Relaxed structures: Pca21 PtGeSe(010) on P42/ncm AuBr(001)

1 cell of PtGeSe(010) on 2 of AuBr(001), with [100] along [110]; the film is strained by −1.6% and −2.0% in the plane and +1.3% along its normal. The learned potential PET-MAD placed the film on the substrate, for up to three pairs of terminations. DFT then relaxed up to 6 Å on each side of the interface, with the rest of the substrate held and the rest of the film rigid, and the same atoms of each slab alone.

The interface (12 Au, 12 Br, 16 Ge, 16 Pt and 16 Se atoms), relaxed in r2SCAN+rVV10:
72
Lattice="4.1836 4.1836 0 -4.1836 4.1836 0 0 0 56" pbc="T T F"
Br 0.002 2.089 6.971
Br 0.002 6.273 6.971
Au -1.042 3.131 8.966
Au -3.136 5.225 8.963
Au 1.048 5.225 8.963
Au -1.042 7.314 8.966
Br -2.089 4.176 10.95
Br 2.095 4.176 10.95
Br 0 2.092 13.252
Br 0 6.276 13.252
Au -1.046 1.046 15.238
Au -3.138 3.138 15.238
Au 1.046 3.138 15.238
Au -1.046 5.23 15.238
Br -2.092 4.184 17.224
Br 2.092 4.184 17.224
Br -0.019 2.064 19.5
Br 0.038 6.306 19.501
Au 1.055 1.06 21.492
Au -1.03 3.15 21.482
Au 1.053 5.243 21.494
Au -1.037 7.328 21.483
Br 2.017 4.105 23.469
Br -1.981 4.289 23.467
Se -0.459 1.715 25.879
Se 0.418 6.776 25.879
Pt -2.626 4.74 26.804
Pt 1.577 4.76 26.805
Ge -0.527 3.619 27.392
Ge -1.485 6.844 27.392
Ge 0.55 0.581 28.996
Ge 1.554 5.769 28.996
Pt -0.537 2.633 29.67
Pt -0.498 6.856 29.669
Se 1.562 3.796 30.452
Se -1.661 4.756 30.452
Se -0.519 1.702 32.12
Se 0.435 6.841 32.117
Pt 1.554 4.699 32.896
Pt -2.571 4.764 32.897
Ge -0.525 3.635 33.622
Ge -1.5 6.837 33.617
Ge -3.591 4.746 35.132
Ge 1.568 5.729 35.129
Pt -0.535 2.608 35.855
Pt -0.478 6.857 35.852
Se 1.573 3.795 36.631
Se -1.656 4.748 36.631
Se -0.519 1.702 38.291
Se 0.435 6.841 38.288
Pt 1.554 4.699 39.067
Pt -2.571 4.764 39.068
Ge -0.525 3.635 39.793
Ge -1.5 6.837 39.788
Ge -3.591 4.746 41.303
Ge 1.568 5.729 41.3
Pt -0.535 2.608 42.026
Pt -0.478 6.857 42.024
Se 1.573 3.795 42.802
Se -1.656 4.748 42.802
Se -0.536 1.702 44.465
Se 0.433 6.857 44.463
Pt 1.54 4.73 45.241
Pt -2.594 4.779 45.241
Ge 2.651 2.684 45.925
Ge -0.548 3.67 45.925
Ge 0.589 0.595 47.541
Ge 1.545 5.734 47.543
Pt -0.535 2.694 48.114
Pt -0.554 6.858 48.113
Se 1.58 3.818 49.04
Se -1.684 4.741 49.04

The strained slab of Pca21 PtGeSe(010) alone (16 Ge, 16 Pt and 16 Se atoms), relaxed in r2SCAN+rVV10:
48
Lattice="4.1836 4.1836 0 -4.1836 4.1836 0 0 0 38.4" pbc="T T F"
Se -0.467 1.69 7.603
Se 0.446 6.786 7.603
Pt -2.622 4.737 8.55
Pt 1.583 4.757 8.55
Ge -0.525 3.609 9.126
Ge -1.473 6.844 9.125
Ge 0.559 0.574 10.738
Ge 1.562 5.761 10.739
Pt -0.529 2.625 11.408
Pt -0.489 6.849 11.408
Se 1.571 3.787 12.191
Se -1.65 4.749 12.192
Se -0.504 1.688 13.86
Se 0.45 6.828 13.857
Pt 1.569 4.686 14.636
Pt -2.556 4.75 14.637
Ge -0.511 3.622 15.362
Ge -1.485 6.824 15.357
Ge -3.576 4.733 16.872
Ge 1.583 5.716 16.869
Pt -0.52 2.595 17.595
Pt -0.464 6.844 17.593
Se 1.588 3.782 18.371
Se -1.641 4.734 18.371
Se -0.504 1.688 20.031
Se 0.45 6.828 20.028
Pt 1.569 4.686 20.807
Pt -2.556 4.75 20.808
Ge -0.511 3.622 21.533
Ge -1.485 6.824 21.529
Ge -3.576 4.733 23.043
Ge 1.583 5.716 23.04
Pt -0.52 2.595 23.766
Pt -0.464 6.844 23.764
Se 1.588 3.782 24.542
Se -1.641 4.734 24.542
Se -0.521 1.688 26.205
Se 0.448 6.844 26.203
Pt 1.555 4.717 26.981
Pt -2.579 4.766 26.981
Ge 2.666 2.671 27.665
Ge -0.534 3.657 27.665
Ge -3.579 4.765 29.281
Ge 1.56 5.72 29.283
Pt -0.52 2.681 29.854
Pt -0.539 6.845 29.853
Se 1.595 3.805 30.78
Se -1.669 4.727 30.78
